Relaxed structures from a DFT study of Cd on Ru's site at the coherent twin boundary on (10-12) in Ru (P63/mmc)

They can include metastable forms and reference structures, such as a clean host or a free molecule. Learned potentials proposed many of the starting structures, and made any amorphous part.

A guest at one site (CdRu263), relaxed in r2SCAN:
264
Lattice="8.1128 -6.3332 0 8.1128 6.3332 0 0 0 34.8499" pbc="T T T"
Ru 2.705 -0.4 0.452
Ru 5.409 -0.398 0.455
Ru 8.114 -0.397 0.456
Ru 10.816 -0.397 0.456
Ru 13.521 -0.398 0.455
Ru 8.112 5.934 0.452
Ru 8.114 -4.151 0.97
Ru 10.816 -4.151 0.97
Ru 5.409 -4.146 0.972
Ru 5.409 2.187 0.972
Ru 8.113 2.186 0.974
Ru 10.817 2.186 0.974
Ru 4.055 -2.139 2.012
Ru 6.762 -2.139 2.008
Ru 9.465 -2.133 2.019
Ru 12.168 -2.139 2.008
Ru 6.763 4.194 2.012
Ru 9.465 4.193 2.011
Ru 4.054 0.452 2.548
Ru 14.876 0.452 2.548
Ru 1.352 0.461 2.558
Ru 6.761 0.457 2.552
Ru 9.465 0.457 2.561
Ru 12.169 0.457 2.552
Ru 5.406 -3.86 3.604
Ru 8.116 -3.86 3.61
Ru 10.814 -3.86 3.61
Ru 5.411 2.474 3.604
Ru 8.111 2.472 3.607
Ru 10.818 2.472 3.607
Ru 2.705 -1.27 4.101
Ru 5.409 -1.266 4.097
Ru 8.108 -1.275 4.096
Ru 10.822 -1.275 4.096
Ru 13.521 -1.266 4.097
Ru 8.112 5.063 4.101
Ru 1.352 0.718 5.182
Ru 4.056 0.72 5.182
Ru 6.764 0.721 5.181
Ru 9.465 0.706 5.21
Ru 12.166 0.721 5.181
Ru 14.874 0.72 5.182
Ru 4.056 -3.034 5.719
Ru 6.756 -3.041 5.698
Ru 9.465 -3.025 5.736
Ru 12.174 -3.041 5.698
Ru 6.762 3.299 5.719
Ru 9.465 3.298 5.713
Ru 8.075 -1.057 6.645
Ru 10.855 -1.057 6.645
Ru 2.702 -1.033 6.689
Ru 5.402 -1.041 6.671
Ru 13.528 -1.041 6.671
Ru 8.116 5.3 6.689
Ru 8.111 -4.662 7.321
Ru 2.706 1.671 7.321
Ru 5.402 1.708 7.33
Ru 8.076 1.74 7.297
Ru 10.854 1.74 7.297
Ru 13.528 1.708 7.33
Ru 9.465 -2.846 8.64
Ru 4.069 -2.734 8.64
Ru 6.789 -2.737 8.64
Ru 12.141 -2.737 8.64
Ru 1.352 -0.165 8.64
Ru 4.082 -0.159 8.64
Ru 6.683 -0.151 8.64
Ru 12.247 -0.151 8.64
Ru 14.848 -0.159 8.64
Cd 9.465 -0.116 8.64
Ru 6.748 3.599 8.64
Ru 9.465 3.597 8.64
Ru 5.402 1.708 9.95
Ru 13.528 1.708 9.95
Ru 8.111 -4.662 9.958
Ru 2.706 1.671 9.958
Ru 8.076 1.74 9.982
Ru 10.854 1.74 9.982
Ru 8.075 -1.057 10.634
Ru 10.855 -1.057 10.634
Ru 2.702 -1.033 10.59
Ru 5.402 -1.041 10.608
Ru 13.528 -1.041 10.608
Ru 8.116 5.3 10.59
Ru 9.465 -3.025 11.543
Ru 4.056 -3.034 11.56
Ru 6.756 -3.041 11.581
Ru 12.174 -3.041 11.581
Ru 6.762 3.299 11.56
Ru 9.465 3.298 11.566
Ru 1.352 0.718 12.097
Ru 4.056 0.72 12.097
Ru 6.764 0.721 12.098
Ru 9.465 0.706 12.07
Ru 12.166 0.721 12.098
Ru 14.874 0.72 12.097
Ru 2.705 -1.27 13.178
Ru 5.409 -1.266 13.182
Ru 8.108 -1.275 13.183
Ru 10.822 -1.275 13.183
Ru 13.521 -1.266 13.182
Ru 8.112 5.063 13.178
Ru 5.406 -3.86 13.675
Ru 8.116 -3.86 13.67
Ru 10.814 -3.86 13.67
Ru 5.411 2.474 13.675
Ru 8.111 2.472 13.672
Ru 10.818 2.472 13.672
Ru 1.352 0.461 14.721
Ru 4.054 0.452 14.731
Ru 6.761 0.457 14.728
Ru 9.465 0.457 14.718
Ru 12.169 0.457 14.728
Ru 14.876 0.452 14.731
Ru 4.055 -2.139 15.267
Ru 6.762 -2.139 15.271
Ru 9.465 -2.133 15.26
Ru 12.168 -2.139 15.271
Ru 6.763 4.194 15.267
Ru 9.465 4.193 15.269
Ru 8.114 -4.151 16.309
Ru 10.816 -4.151 16.309
Ru 5.409 -4.146 16.307
Ru 5.409 2.187 16.307
Ru 8.113 2.186 16.305
Ru 10.817 2.186 16.305
Ru 2.705 -0.4 16.827
Ru 5.409 -0.398 16.825
Ru 8.114 -0.397 16.824
Ru 10.816 -0.397 16.824
Ru 13.521 -0.398 16.825
Ru 8.112 5.934 16.827
Ru 4.056 -2.418 17.891
Ru 6.761 -2.416 17.89
Ru 9.465 -2.418 17.887
Ru 12.169 -2.416 17.89
Ru 6.761 3.915 17.891
Ru 9.465 3.921 17.887
Ru 6.761 -5.002 18.41
Ru 9.465 -5.002 18.409
Ru 4.056 1.331 18.41
Ru 6.762 1.332 18.408
Ru 9.465 1.332 18.409
Ru 12.168 1.332 18.408
Ru 2.704 -0.678 19.448
Ru 5.409 -0.676 19.446
Ru 8.113 -0.677 19.446
Ru 10.817 -0.677 19.446
Ru 13.521 -0.676 19.446
Ru 8.113 5.655 19.448
Ru 5.408 -3.271 19.987
Ru 8.113 -3.27 19.987
Ru 10.817 -3.27 19.987
Ru 5.409 3.063 19.987
Ru 8.113 3.063 19.986
Ru 10.817 3.063 19.986
Ru 1.352 1.044 21.044
Ru 4.057 1.046 21.043
Ru 6.761 1.044 21.044
Ru 9.465 1.045 21.044
Ru 12.169 1.044 21.044
Ru 14.873 1.046 21.043
Ru 4.056 -1.545 21.538
Ru 6.761 -1.544 21.537
Ru 9.465 -1.545 21.537
Ru 12.169 -1.544 21.537
Ru 6.761 4.789 21.538
Ru 9.465 4.789 21.537
Ru 5.409 -3.534 22.617
Ru 8.113 -3.535 22.616
Ru 10.817 -3.535 22.616
Ru 5.408 2.799 22.617
Ru 8.112 2.798 22.616
Ru 10.818 2.798 22.616
Ru 8.113 -6.116 23.148
Ru 2.704 0.217 23.148
Ru 5.409 0.217 23.147
Ru 8.112 0.218 23.147
Ru 10.818 0.218 23.147
Ru 13.521 0.217 23.147
Ru 4.057 -1.779 24.115
Ru 6.761 -1.78 24.116
Ru 9.465 -1.779 24.115
Ru 12.169 -1.78 24.116
Ru 6.76 4.554 24.115
Ru 9.465 4.553 24.116
Ru 6.761 -4.509 24.755
Ru 9.465 -4.51 24.756
Ru 4.056 1.824 24.755
Ru 6.761 1.822 24.757
Ru 9.465 1.825 24.755
Ru 12.169 1.822 24.757
Ru 5.408 -2.658 26.065
Ru 8.114 -2.658 26.065
Ru 10.816 -2.658 26.065
Ru 2.704 -0.068 26.065
Ru 5.408 -0.069 26.065
Ru 8.113 -0.068 26.065
Ru 10.817 -0.068 26.065
Ru 13.522 -0.069 26.065
Ru 5.409 3.676 26.065
Ru 8.112 3.676 26.065
Ru 10.818 3.676 26.065
Ru 8.113 6.265 26.065
Ru 6.761 -4.509 27.374
Ru 9.465 -4.51 27.373
Ru 4.056 1.824 27.374
Ru 6.761 1.822 27.373
Ru 9.465 1.825 27.374
Ru 12.169 1.822 27.373
Ru 4.057 -1.779 28.014
Ru 6.761 -1.78 28.014
Ru 9.465 -1.779 28.015
Ru 12.169 -1.78 28.014
Ru 6.76 4.554 28.014
Ru 9.465 4.553 28.013
Ru 8.113 -6.116 28.981
Ru 2.704 0.217 28.981
Ru 5.409 0.217 28.982
Ru 8.112 0.218 28.982
Ru 10.818 0.218 28.982
Ru 13.521 0.217 28.982
Ru 5.409 -3.534 29.513
Ru 8.113 -3.535 29.513
Ru 10.817 -3.535 29.513
Ru 5.408 2.799 29.513
Ru 8.112 2.798 29.513
Ru 10.818 2.798 29.513
Ru 4.056 -1.545 30.591
Ru 6.761 -1.544 30.592
Ru 9.465 -1.545 30.592
Ru 12.169 -1.544 30.592
Ru 6.761 4.789 30.591
Ru 9.465 4.789 30.592
Ru 1.352 1.044 31.085
Ru 4.057 1.046 31.086
Ru 6.761 1.044 31.086
Ru 9.465 1.045 31.085
Ru 12.169 1.044 31.086
Ru 14.873 1.046 31.086
Ru 5.408 -3.271 32.142
Ru 8.113 -3.27 32.142
Ru 10.817 -3.27 32.142
Ru 5.409 3.063 32.142
Ru 8.113 3.063 32.143
Ru 10.817 3.063 32.143
Ru 2.704 -0.678 32.682
Ru 5.409 -0.676 32.683
Ru 8.113 -0.677 32.683
Ru 10.817 -0.677 32.683
Ru 13.521 -0.676 32.683
Ru 8.113 5.655 32.682
Ru 6.761 -5.002 33.719
Ru 9.465 -5.002 33.72
Ru 4.056 1.331 33.719
Ru 6.762 1.332 33.721
Ru 9.465 1.332 33.72
Ru 12.168 1.332 33.721
Ru 4.056 -2.418 34.238
Ru 6.761 -2.416 34.239
Ru 9.465 -2.418 34.242
Ru 12.169 -2.416 34.239
Ru 6.761 3.915 34.238
Ru 9.465 3.921 34.242

A guest at one site (CdRu263), relaxed in r2SCAN:
264
Lattice="8.1128 -6.3332 0 8.1128 6.3332 0 0 0 34.8499" pbc="T T T"
Ru 2.705 -0.402 0.446
Ru 8.113 5.931 0.446
Ru 5.408 -0.396 0.451
Ru 8.111 -0.396 0.453
Ru 10.819 -0.396 0.453
Ru 13.522 -0.396 0.451
Ru 5.409 -4.145 0.971
Ru 8.113 -4.149 0.964
Ru 10.817 -4.149 0.964
Ru 5.408 2.189 0.971
Ru 8.112 2.184 0.967
Ru 10.817 2.184 0.967
Ru 4.056 -2.139 2.006
Ru 6.759 -2.136 2.005
Ru 9.465 -2.139 2.004
Ru 12.171 -2.136 2.005
Ru 6.761 4.194 2.006
Ru 9.465 4.199 2.012
Ru 1.352 0.457 2.546
Ru 6.758 0.457 2.549
Ru 9.465 0.459 2.549
Ru 12.172 0.457 2.549
Ru 4.058 0.458 2.552
Ru 14.872 0.458 2.552
Ru 5.41 -3.859 3.606
Ru 8.109 -3.863 3.591
Ru 10.821 -3.863 3.591
Ru 5.407 2.474 3.606
Ru 8.112 2.475 3.602
Ru 10.818 2.475 3.602
Ru 2.707 -1.271 4.098
Ru 5.411 -1.271 4.102
Ru 8.111 -1.271 4.091
Ru 10.819 -1.271 4.091
Ru 13.519 -1.271 4.102
Ru 8.11 5.062 4.098
Ru 1.352 0.729 5.174
Ru 4.066 0.723 5.171
Ru 6.768 0.716 5.183
Ru 9.465 0.725 5.177
Ru 12.162 0.716 5.183
Ru 14.864 0.723 5.171
Ru 4.06 -3.034 5.709
Ru 6.77 -3.03 5.716
Ru 9.465 -3.038 5.661
Ru 12.16 -3.03 5.716
Ru 6.758 3.299 5.709
Ru 9.465 3.311 5.713
Ru 2.704 -1.042 6.683
Ru 5.417 -1.042 6.686
Ru 8.106 -1.002 6.664
Ru 10.824 -1.002 6.664
Ru 13.513 -1.042 6.686
Ru 8.113 5.291 6.683
Ru 8.081 -4.733 7.243
Ru 2.736 1.6 7.243
Ru 5.403 1.694 7.326
Ru 8.113 1.712 7.327
Ru 10.817 1.712 7.327
Ru 13.527 1.694 7.326
Ru 4.069 -2.757 8.64
Cd 9.465 -2.755 8.64
Ru 6.708 -2.728 8.64
Ru 12.222 -2.728 8.64
Ru 1.352 -0.158 8.64
Ru 4.06 -0.174 8.64
Ru 14.87 -0.174 8.64
Ru 6.768 -0.146 8.64
Ru 9.465 -0.11 8.64
Ru 12.162 -0.146 8.64
Ru 6.748 3.576 8.64
Ru 9.465 3.598 8.64
Ru 8.081 -4.733 10.036
Ru 2.736 1.6 10.036
Ru 5.403 1.694 9.953
Ru 8.113 1.712 9.952
Ru 10.817 1.712 9.952
Ru 13.527 1.694 9.953
Ru 2.704 -1.042 10.596
Ru 5.417 -1.042 10.593
Ru 8.106 -1.002 10.615
Ru 10.824 -1.002 10.615
Ru 13.513 -1.042 10.593
Ru 8.113 5.291 10.596
Ru 4.06 -3.034 11.57
Ru 6.77 -3.03 11.563
Ru 9.465 -3.038 11.619
Ru 12.16 -3.03 11.563
Ru 6.758 3.299 11.57
Ru 9.465 3.311 11.567
Ru 1.352 0.729 12.105
Ru 4.066 0.723 12.108
Ru 6.768 0.716 12.096
Ru 9.465 0.725 12.102
Ru 12.162 0.716 12.096
Ru 14.864 0.723 12.108
Ru 2.707 -1.271 13.181
Ru 5.411 -1.271 13.177
Ru 8.111 -1.271 13.188
Ru 10.819 -1.271 13.188
Ru 13.519 -1.271 13.177
Ru 8.11 5.062 13.181
Ru 5.41 -3.859 13.673
Ru 8.109 -3.863 13.688
Ru 10.821 -3.863 13.688
Ru 5.407 2.474 13.673
Ru 8.112 2.475 13.678
Ru 10.818 2.475 13.678
Ru 1.352 0.457 14.733
Ru 4.058 0.458 14.727
Ru 6.758 0.457 14.73
Ru 9.465 0.459 14.73
Ru 12.172 0.457 14.73
Ru 14.872 0.458 14.727
Ru 4.056 -2.139 15.273
Ru 6.759 -2.136 15.275
Ru 9.465 -2.139 15.275
Ru 12.171 -2.136 15.275
Ru 6.761 4.194 15.273
Ru 9.465 4.199 15.267
Ru 5.409 -4.145 16.308
Ru 8.113 -4.149 16.315
Ru 10.817 -4.149 16.315
Ru 5.408 2.189 16.308
Ru 8.112 2.184 16.313
Ru 10.817 2.184 16.313
Ru 2.705 -0.402 16.833
Ru 5.408 -0.396 16.828
Ru 8.111 -0.396 16.826
Ru 10.819 -0.396 16.826
Ru 13.522 -0.396 16.828
Ru 8.113 5.931 16.833
Ru 4.057 -2.415 17.892
Ru 6.761 -2.417 17.896
Ru 9.465 -2.416 17.894
Ru 12.169 -2.417 17.896
Ru 6.76 3.918 17.892
Ru 9.465 3.917 17.893
Ru 6.76 -5 18.413
Ru 9.465 -5.003 18.415
Ru 4.057 1.333 18.413
Ru 6.76 1.333 18.412
Ru 9.465 1.336 18.408
Ru 12.169 1.333 18.412
Ru 2.705 -0.677 19.451
Ru 5.409 -0.677 19.45
Ru 8.113 -0.677 19.451
Ru 10.817 -0.677 19.451
Ru 13.521 -0.677 19.45
Ru 8.112 5.657 19.451
Ru 5.409 -3.27 19.991
Ru 8.113 -3.27 19.99
Ru 10.817 -3.27 19.99
Ru 5.408 3.063 19.991
Ru 8.113 3.063 19.989
Ru 10.817 3.063 19.989
Ru 1.352 1.046 21.046
Ru 4.057 1.045 21.047
Ru 6.761 1.046 21.045
Ru 9.465 1.045 21.046
Ru 12.169 1.046 21.045
Ru 14.873 1.045 21.047
Ru 4.057 -1.544 21.54
Ru 6.761 -1.544 21.54
Ru 9.465 -1.544 21.54
Ru 12.169 -1.544 21.54
Ru 6.76 4.79 21.54
Ru 9.465 4.789 21.54
Ru 5.408 -3.534 22.619
Ru 8.113 -3.534 22.618
Ru 10.817 -3.534 22.618
Ru 5.409 2.799 22.619
Ru 8.112 2.799 22.618
Ru 10.818 2.799 22.618
Ru 8.113 -6.115 23.15
Ru 2.704 0.218 23.15
Ru 5.409 0.218 23.149
Ru 8.113 0.217 23.149
Ru 10.817 0.217 23.149
Ru 13.521 0.218 23.149
Ru 4.056 -1.779 24.117
Ru 6.761 -1.778 24.116
Ru 9.465 -1.779 24.117
Ru 12.169 -1.778 24.116
Ru 6.761 4.554 24.117
Ru 9.465 4.554 24.117
Ru 6.761 -4.51 24.757
Ru 9.465 -4.508 24.756
Ru 4.057 1.823 24.757
Ru 6.761 1.825 24.756
Ru 9.465 1.824 24.757
Ru 12.169 1.825 24.756
Ru 5.41 -2.657 26.065
Ru 8.112 -2.658 26.065
Ru 10.818 -2.658 26.065
Ru 2.704 -0.069 26.065
Ru 5.409 -0.068 26.065
Ru 8.113 -0.069 26.065
Ru 10.817 -0.069 26.065
Ru 13.521 -0.068 26.065
Ru 5.408 3.676 26.065
Ru 8.113 3.676 26.065
Ru 10.817 3.676 26.065
Ru 8.113 6.265 26.065
Ru 6.761 -4.51 27.372
Ru 9.465 -4.508 27.374
Ru 4.057 1.823 27.372
Ru 6.761 1.825 27.374
Ru 9.465 1.824 27.373
Ru 12.169 1.825 27.374
Ru 4.056 -1.779 28.012
Ru 6.761 -1.778 28.013
Ru 9.465 -1.779 28.012
Ru 12.169 -1.778 28.013
Ru 6.761 4.554 28.012
Ru 9.465 4.554 28.013
Ru 8.113 -6.115 28.979
Ru 2.704 0.218 28.979
Ru 5.409 0.218 28.98
Ru 8.113 0.217 28.98
Ru 10.817 0.217 28.98
Ru 13.521 0.218 28.98
Ru 5.408 -3.534 29.511
Ru 8.113 -3.534 29.511
Ru 10.817 -3.534 29.511
Ru 5.409 2.799 29.511
Ru 8.112 2.799 29.511
Ru 10.818 2.799 29.511
Ru 4.057 -1.544 30.589
Ru 6.761 -1.544 30.589
Ru 9.465 -1.544 30.589
Ru 12.169 -1.544 30.589
Ru 6.76 4.79 30.589
Ru 9.465 4.789 30.589
Ru 1.352 1.046 31.083
Ru 4.057 1.045 31.082
Ru 6.761 1.046 31.084
Ru 9.465 1.045 31.083
Ru 12.169 1.046 31.084
Ru 14.873 1.045 31.082
Ru 5.409 -3.27 32.139
Ru 8.113 -3.27 32.139
Ru 10.817 -3.27 32.139
Ru 5.408 3.063 32.139
Ru 8.113 3.063 32.14
Ru 10.817 3.063 32.14
Ru 2.705 -0.677 32.678
Ru 5.409 -0.677 32.679
Ru 8.113 -0.677 32.679
Ru 10.817 -0.677 32.679
Ru 13.521 -0.677 32.679
Ru 8.112 5.657 32.678
Ru 6.76 -5 33.716
Ru 9.465 -5.003 33.715
Ru 4.057 1.333 33.716
Ru 6.76 1.333 33.717
Ru 9.465 1.336 33.721
Ru 12.169 1.333 33.717
Ru 4.057 -2.415 34.237
Ru 6.761 -2.417 34.233
Ru 9.465 -2.416 34.235
Ru 12.169 -2.417 34.233
Ru 6.76 3.918 34.237
Ru 9.465 3.917 34.236

A guest at one site (CdRu263), relaxed in r2SCAN:
264
Lattice="8.1128 -6.3332 0 8.1128 6.3332 0 0 0 34.8499" pbc="T T T"
Ru 2.705 -0.412 0.447
Ru 13.521 -0.412 0.447
Ru 5.408 -0.409 0.454
Ru 8.113 -0.409 0.452
Ru 10.818 -0.409 0.454
Ru 8.113 5.926 0.453
Ru 5.409 -4.159 0.964
Ru 8.113 -4.158 0.967
Ru 10.817 -4.159 0.964
Ru 5.411 2.172 0.967
Ru 8.113 2.178 0.976
Ru 10.815 2.172 0.967
Ru 4.058 -2.151 2.001
Ru 6.761 -2.151 2.007
Ru 9.464 -2.151 2.007
Ru 12.167 -2.151 2.001
Ru 6.762 4.184 2.006
Ru 9.464 4.184 2.006
Ru 1.353 0.442 2.54
Ru 4.059 0.448 2.548
Ru 6.758 0.442 2.547
Ru 9.468 0.442 2.547
Ru 12.166 0.448 2.548
Ru 14.872 0.442 2.54
Ru 5.4 -3.878 3.586
Ru 8.113 -3.877 3.591
Ru 10.826 -3.878 3.586
Ru 5.413 2.463 3.61
Ru 8.113 2.455 3.607
Ru 10.813 2.463 3.61
Ru 2.709 -1.286 4.091
Ru 5.411 -1.291 4.116
Ru 8.113 -1.281 4.108
Ru 10.815 -1.291 4.116
Ru 13.516 -1.286 4.091
Ru 8.113 5.043 4.111
Ru 1.367 0.674 5.145
Ru 14.859 0.674 5.145
Ru 4.06 0.706 5.18
Ru 6.763 0.705 5.192
Ru 9.463 0.705 5.192
Ru 12.166 0.706 5.18
Ru 6.72 -3.012 5.64
Ru 9.506 -3.012 5.64
Ru 4.059 -3.036 5.704
Ru 12.167 -3.036 5.704
Ru 6.763 3.283 5.701
Ru 9.463 3.283 5.701
Ru 8.113 -1.071 6.693
Ru 2.702 -1.036 6.673
Ru 5.417 -1.045 6.706
Ru 10.809 -1.045 6.706
Ru 13.524 -1.036 6.673
Ru 8.113 5.247 6.686
Cd 8.113 -4.564 7.324
Ru 2.772 1.708 7.332
Ru 5.391 1.702 7.334
Ru 8.113 1.714 7.344
Ru 10.834 1.702 7.334
Ru 13.454 1.708 7.332
Ru 1.39 -0.161 8.646
Ru 4.038 -0.161 8.639
Ru 12.188 -0.161 8.639
Ru 14.835 -0.161 8.646
Ru 6.781 -0.12 8.639
Ru 9.445 -0.12 8.639
Ru 4.048 -2.752 8.654
Ru 12.178 -2.752 8.654
Ru 6.76 3.58 8.655
Ru 9.466 3.58 8.655
Ru 6.724 -2.649 8.795
Ru 9.502 -2.649 8.795
Ru 2.705 1.697 9.96
Ru 5.405 1.692 9.966
Ru 8.113 1.712 9.961
Ru 10.82 1.692 9.966
Ru 13.521 1.697 9.96
Ru 8.113 -4.712 10.06
Ru 2.704 -1.024 10.603
Ru 5.423 -1.017 10.59
Ru 8.113 -1.024 10.596
Ru 10.803 -1.017 10.59
Ru 13.522 -1.024 10.603
Ru 8.113 5.321 10.582
Ru 4.059 -3.019 11.567
Ru 6.758 -3.018 11.566
Ru 9.468 -3.018 11.566
Ru 12.167 -3.019 11.567
Ru 6.76 3.316 11.563
Ru 9.466 3.316 11.563
Ru 1.358 0.726 12.121
Ru 4.05 0.736 12.101
Ru 6.757 0.738 12.108
Ru 9.469 0.738 12.108
Ru 12.176 0.736 12.101
Ru 14.868 0.726 12.121
Ru 2.706 -1.259 13.176
Ru 5.407 -1.258 13.172
Ru 8.113 -1.258 13.173
Ru 10.819 -1.258 13.172
Ru 13.52 -1.259 13.176
Ru 8.113 5.067 13.179
Ru 5.408 -3.847 13.675
Ru 8.113 -3.848 13.676
Ru 10.818 -3.847 13.675
Ru 5.41 2.481 13.672
Ru 8.113 2.489 13.666
Ru 10.816 2.481 13.672
Ru 1.353 0.464 14.735
Ru 4.057 0.463 14.731
Ru 6.761 0.464 14.73
Ru 9.465 0.464 14.73
Ru 12.169 0.463 14.731
Ru 14.873 0.464 14.735
Ru 4.057 -2.128 15.269
Ru 6.76 -2.13 15.268
Ru 9.466 -2.13 15.268
Ru 12.169 -2.128 15.269
Ru 6.761 4.202 15.272
Ru 9.464 4.202 15.272
Ru 5.409 -4.138 16.308
Ru 8.113 -4.138 16.307
Ru 10.817 -4.138 16.308
Ru 5.408 2.197 16.304
Ru 8.113 2.192 16.31
Ru 10.818 2.197 16.304
Ru 2.705 -0.389 16.825
Ru 5.409 -0.389 16.825
Ru 8.113 -0.385 16.822
Ru 10.817 -0.389 16.825
Ru 13.521 -0.389 16.825
Ru 8.113 5.942 16.828
Ru 4.056 -2.411 17.892
Ru 6.761 -2.41 17.89
Ru 9.465 -2.41 17.89
Ru 12.17 -2.411 17.892
Ru 6.76 3.923 17.89
Ru 9.465 3.923 17.89
Ru 6.761 -4.995 18.41
Ru 9.465 -4.995 18.41
Ru 4.057 1.338 18.41
Ru 6.76 1.337 18.409
Ru 9.465 1.337 18.409
Ru 12.169 1.338 18.41
Ru 2.704 -0.671 19.448
Ru 5.409 -0.67 19.445
Ru 8.113 -0.671 19.448
Ru 10.817 -0.67 19.445
Ru 13.521 -0.671 19.448
Ru 8.113 5.663 19.447
Ru 5.409 -3.265 19.987
Ru 8.113 -3.263 19.986
Ru 10.817 -3.265 19.987
Ru 5.408 3.069 19.986
Ru 8.113 3.069 19.987
Ru 10.818 3.069 19.986
Ru 1.352 1.049 21.043
Ru 4.056 1.05 21.044
Ru 6.761 1.049 21.043
Ru 9.465 1.049 21.043
Ru 12.169 1.05 21.044
Ru 14.874 1.049 21.043
Ru 4.057 -1.54 21.538
Ru 6.76 -1.541 21.537
Ru 9.465 -1.541 21.537
Ru 12.169 -1.54 21.538
Ru 6.761 4.792 21.538
Ru 9.465 4.792 21.538
Ru 5.409 -3.53 22.615
Ru 8.113 -3.53 22.616
Ru 10.817 -3.53 22.615
Ru 5.408 2.803 22.616
Ru 8.113 2.803 22.615
Ru 10.817 2.803 22.616
Ru 8.113 -6.112 23.144
Ru 2.704 0.22 23.146
Ru 5.409 0.221 23.144
Ru 8.113 0.22 23.146
Ru 10.817 0.221 23.144
Ru 13.522 0.22 23.146
Ru 4.056 -1.776 24.115
Ru 6.76 -1.777 24.114
Ru 9.465 -1.777 24.114
Ru 12.169 -1.777 24.115
Ru 6.761 4.557 24.115
Ru 9.465 4.557 24.115
Ru 6.761 -4.51 24.755
Ru 9.465 -4.51 24.755
Ru 4.056 1.823 24.755
Ru 6.761 1.823 24.755
Ru 9.465 1.823 24.755
Ru 12.169 1.823 24.755
Ru 5.408 -2.659 26.061
Ru 8.113 -2.659 26.061
Ru 10.817 -2.659 26.061
Ru 2.704 -0.071 26.061
Ru 5.408 -0.07 26.065
Ru 8.113 -0.07 26.061
Ru 10.817 -0.07 26.065
Ru 13.521 -0.071 26.061
Ru 5.409 3.674 26.061
Ru 8.113 3.674 26.061
Ru 10.817 3.674 26.061
Ru 8.113 6.263 26.065
Ru 6.76 -4.511 27.371
Ru 9.465 -4.511 27.371
Ru 4.056 1.821 27.371
Ru 6.761 1.821 27.371
Ru 9.465 1.821 27.371
Ru 12.17 1.821 27.371
Ru 4.056 -1.785 28.011
Ru 6.761 -1.786 28.011
Ru 9.465 -1.786 28.011
Ru 12.169 -1.785 28.011
Ru 6.761 4.548 28.011
Ru 9.465 4.548 28.011
Ru 8.113 -6.122 28.977
Ru 2.704 0.212 28.979
Ru 5.409 0.211 28.976
Ru 8.113 0.212 28.979
Ru 10.817 0.211 28.976
Ru 13.521 0.212 28.979
Ru 5.409 -3.542 29.51
Ru 8.113 -3.541 29.509
Ru 10.817 -3.542 29.51
Ru 5.408 2.792 29.51
Ru 8.113 2.791 29.509
Ru 10.817 2.792 29.51
Ru 4.057 -1.552 30.587
Ru 6.761 -1.552 30.588
Ru 9.465 -1.552 30.588
Ru 12.169 -1.552 30.587
Ru 6.761 4.781 30.587
Ru 9.465 4.781 30.587
Ru 1.352 1.036 31.081
Ru 4.056 1.037 31.082
Ru 6.761 1.036 31.082
Ru 9.465 1.036 31.082
Ru 12.169 1.037 31.082
Ru 14.873 1.036 31.081
Ru 5.409 -3.278 32.14
Ru 8.113 -3.278 32.138
Ru 10.817 -3.278 32.14
Ru 5.408 3.054 32.138
Ru 8.113 3.054 32.139
Ru 10.817 3.054 32.138
Ru 2.704 -0.686 32.677
Ru 5.409 -0.687 32.679
Ru 8.113 -0.681 32.681
Ru 10.816 -0.687 32.679
Ru 13.522 -0.686 32.677
Ru 8.113 5.647 32.679
Ru 6.761 -5.012 33.713
Ru 9.464 -5.012 33.713
Ru 4.057 1.321 33.714
Ru 6.761 1.321 33.714
Ru 9.465 1.321 33.714
Ru 12.168 1.321 33.714
Ru 4.056 -2.428 34.232
Ru 6.76 -2.428 34.235
Ru 9.466 -2.428 34.235
Ru 12.17 -2.428 34.232
Ru 6.761 3.902 34.233
Ru 9.464 3.902 34.233
